Relaxed structures: Zn3AsCl3

In Zn3AsCl3, every Zn atom was replaced by Mg, Cu, Cd or Hg. Each began in the structure of Zn3AsCl3, and the atoms and the lattice relaxed within its symmetry.

Zn3AsCl3 (Pm), relaxed in PBEsol (our DFT code):
{"group": "Pm", "cell": {"a": 6.519, "b": 4.014, "c": 6.703, "beta": 92.5}, "sites": [["As", "1a", 0.3499, 0, 0.9514], ["Cl", "1a", 0.8672, 0, 0.3151], ["Cl", "1b", 0.4331, 0.5, 0.4569], ["Cl", "1b", 0.8412, 0.5, 0.8523], ["Zn", "1a", 0.5181, 0, 0.2677], ["Zn", "1a", 0.9963, 0, 0.0045], ["Zn", "1b", 0.4639, 0.5, 0.8153]]}

Zn3AsCl3 (Pm), relaxed in optB88-vdW (VASP):
{"group": "Pm", "cell": {"a": 6.532, "b": 4.101, "c": 6.668, "beta": 94.84}, "sites": [["As", "1a", 0.3477, 0, 0.9422], ["Cl", "1a", 0.883, 0, 0.3366], ["Cl", "1b", 0.4228, 0.5, 0.4429], ["Cl", "1b", 0.8368, 0.5, 0.8562], ["Zn", "1a", 0.5301, 0, 0.2641], ["Zn", "1a", 0.9989, 0, 0.0154], ["Zn", "1b", 0.4504, 0.5, 0.8057]]}

Zn3AsCl3 (Pm), relaxed in GAM (VASP):
{"group": "Pm", "cell": {"a": 6.744, "b": 4.159, "c": 6.935, "beta": 92.29}, "sites": [["As", "1a", 0.3522, 0, 0.9541], ["Cl", "1a", 0.8641, 0, 0.3093], ["Cl", "1b", 0.4328, 0.5, 0.4584], ["Cl", "1b", 0.8443, 0.5, 0.8526], ["Zn", "1a", 0.0017, 0, 0.0042], ["Zn", "1a", 0.5179, 0, 0.2667], ["Zn", "1b", 0.4568, 0.5, 0.8178]]}

Zn3AsCl3 (Pm), relaxed in HSE06 (our DFT code):
{"group": "Pm", "cell": {"a": 6.625, "b": 4.071, "c": 6.822, "beta": 92.27}, "sites": [["As", "1a", 0.3509, 0, 0.954], ["Cl", "1a", 0.8642, 0, 0.3087], ["Cl", "1b", 0.4369, 0.5, 0.4586], ["Cl", "1b", 0.8418, 0.5, 0.8545], ["Zn", "1a", 0.5169, 0, 0.2678], ["Zn", "1a", 0.9983, 0, 0.0022], ["Zn", "1b", 0.4609, 0.5, 0.8173]]}

Mg3AsCl3 (Pm), relaxed in PBEsol (our DFT code):
{"group": "Pm", "cell": {"a": 6.664, "b": 4.269, "c": 6.989, "beta": 91.33}, "sites": [["As", "1a", 0.3558, 0, 0.9555], ["Cl", "1a", 0.8631, 0, 0.3091], ["Cl", "1b", 0.4337, 0.5, 0.4603], ["Cl", "1b", 0.8519, 0.5, 0.845], ["Mg", "1a", 0.507, 0, 0.2849], ["Mg", "1a", 0.9834, 0, 0.9922], ["Mg", "1b", 0.4749, 0.5, 0.8161]]}

Mg3AsCl3 (Pm), relaxed in GAM (VASP):
{"group": "Pm", "cell": {"a": 6.882, "b": 4.294, "c": 7.085, "beta": 92.39}, "sites": [["As", "1a", 0.3508, 0, 0.9558], ["Cl", "1a", 0.8601, 0, 0.3024], ["Cl", "1b", 0.4462, 0.5, 0.4597], ["Cl", "1b", 0.8424, 0.5, 0.8547], ["Mg", "1a", 0.5133, 0, 0.2805], ["Mg", "1a", 0.9892, 0, 0.9946], ["Mg", "1b", 0.4678, 0.5, 0.8154]]}

Mg3AsCl3 (Pm), relaxed in HSE06 (our DFT code):
{"group": "Pm", "cell": {"a": 6.775, "b": 4.259, "c": 7.052, "beta": 91.57}, "sites": [["As", "1a", 0.3534, 0, 0.9578], ["Cl", "1a", 0.8595, 0, 0.3016], ["Cl", "1b", 0.4412, 0.5, 0.4623], ["Cl", "1b", 0.8473, 0.5, 0.8491], ["Mg", "1a", 0.5088, 0, 0.2831], ["Mg", "1a", 0.9866, 0, 0.9914], ["Mg", "1b", 0.4731, 0.5, 0.8179]]}

Cu3AsCl3 (Pm), relaxed in PBEsol (our DFT code):
{"group": "Pm", "cell": {"a": 5.914, "b": 3.489, "c": 7.154, "beta": 101.72}, "sites": [["As", "1a", 0.4318, 0, 0.9885], ["Cl", "1a", 0.7959, 0, 0.2284], ["Cl", "1b", 0.3569, 0.5, 0.4936], ["Cl", "1b", 0.9239, 0.5, 0.8181], ["Cu", "1a", 0.051, 0, 0.0296], ["Cu", "1a", 0.3771, 0, 0.2977], ["Cu", "1b", 0.5332, 0.5, 0.8074]]}

Cu3AsCl3 (Pm), relaxed in GAM (VASP):
{"group": "Pm", "cell": {"a": 6.23, "b": 3.734, "c": 7.328, "beta": 102.94}, "sites": [["As", "1a", 0.4486, 0, 0.9982], ["Cl", "1a", 0.7866, 0, 0.224], ["Cl", "1b", 0.3522, 0.5, 0.4909], ["Cl", "1b", 0.9233, 0.5, 0.8189], ["Cu", "1a", 0.0616, 0, 0.0157], ["Cu", "1a", 0.3695, 0, 0.3011], ["Cu", "1b", 0.528, 0.5, 0.8144]]}

Cu3AsCl3 (Pm), relaxed in HSE06 (our DFT code):
{"group": "Pm", "cell": {"a": 6.051, "b": 3.557, "c": 7.325, "beta": 103.05}, "sites": [["As", "1a", 0.4464, 0, 0.0004], ["Cl", "1a", 0.7929, 0, 0.2184], ["Cl", "1b", 0.3507, 0.5, 0.4948], ["Cl", "1b", 0.924, 0.5, 0.816], ["Cu", "1a", 0.0552, 0, 0.0201], ["Cu", "1a", 0.3694, 0, 0.3017], ["Cu", "1b", 0.5312, 0.5, 0.8117]]}

Cd3AsCl3 (Pm), relaxed in GAM (VASP):
{"group": "Pm", "cell": {"a": 7.272, "b": 4.562, "c": 7.374, "beta": 97.04}, "sites": [["As", "1a", 0.3396, 0, 0.9361], ["Cd", "1a", 0.0003, 0, 0.0137], ["Cd", "1a", 0.5325, 0, 0.2581], ["Cd", "1b", 0.4342, 0.5, 0.8015], ["Cl", "1a", 0.8856, 0, 0.33], ["Cl", "1b", 0.454, 0.5, 0.4424], ["Cl", "1b", 0.8236, 0.5, 0.8812]]}

Cd3AsCl3 (Pm), relaxed in HSE06 (our DFT code):
{"group": "Pm", "cell": {"a": 7.155, "b": 4.449, "c": 7.284, "beta": 94.67}, "sites": [["As", "1a", 0.344, 0, 0.9408], ["Cd", "1a", 0.0003, 0, 0.0095], ["Cd", "1a", 0.5243, 0, 0.2574], ["Cd", "1b", 0.4446, 0.5, 0.8074], ["Cl", "1a", 0.8736, 0, 0.3211], ["Cl", "1b", 0.4544, 0.5, 0.4474], ["Cl", "1b", 0.8287, 0.5, 0.8796]]}

Hg3AsCl3 (Pm), unstable to distortion according to a learned potential, relaxed in PBEsol (our DFT code):
{"group": "Pm", "cell": {"a": 6.685, "b": 4.554, "c": 6.902, "beta": 103.82}, "sites": [["As", "1a", 0.8884, 0, 0.3098], ["Cl", "1a", 0.4137, 0, 0.9302], ["Cl", "1b", 0.3854, 0.5, 0.4273], ["Cl", "1b", 0.9574, 0.5, 0.8037], ["Hg", "1a", 0.0787, 0, 0.0416], ["Hg", "1a", 0.1965, 0, 0.5918], ["Hg", "1b", 0.7429, 0.5, 0.3653]]}

Hg3AsCl3 (Pm), unstable to distortion according to a learned potential, relaxed in optB88-vdW (VASP):
{"group": "Pm", "cell": {"a": 6.672, "b": 4.629, "c": 7.016, "beta": 104.96}, "sites": [["As", "1a", 0.8875, 0, 0.3109], ["Cl", "1a", 0.4355, 0, 0.9403], ["Cl", "1b", 0.3672, 0.5, 0.4073], ["Cl", "1b", 0.9523, 0.5, 0.8062], ["Hg", "1a", 0.0878, 0, 0.0498], ["Hg", "1a", 0.1992, 0, 0.6022], ["Hg", "1b", 0.7336, 0.5, 0.3531]]}

Hg3AsCl3 (Pm), unstable to distortion according to a learned potential, relaxed in GAM (VASP):
{"group": "Pm", "cell": {"a": 6.986, "b": 4.691, "c": 7.267, "beta": 105.12}, "sites": [["As", "1a", 0.8973, 0, 0.3131], ["Cl", "1a", 0.4059, 0, 0.9335], ["Cl", "1b", 0.3948, 0.5, 0.4291], ["Cl", "1b", 0.9501, 0.5, 0.8066], ["Hg", "1a", 0.0662, 0, 0.0391], ["Hg", "1a", 0.2076, 0, 0.5906], ["Hg", "1b", 0.7413, 0.5, 0.3578]]}

Hg3AsCl3 (Pm), unstable to distortion according to a learned potential, relaxed in HSE06 (our DFT code):
{"group": "Pm", "cell": {"a": 6.898, "b": 4.573, "c": 7.113, "beta": 100.37}, "sites": [["As", "1a", 0.9025, 0, 0.3225], ["Cl", "1a", 0.388, 0, 0.905], ["Cl", "1b", 0.4022, 0.5, 0.4325], ["Cl", "1b", 0.9505, 0.5, 0.8165], ["Hg", "1a", 0.0704, 0, 0.0398], ["Hg", "1a", 0.1953, 0, 0.5821], ["Hg", "1b", 0.7543, 0.5, 0.3714]]}
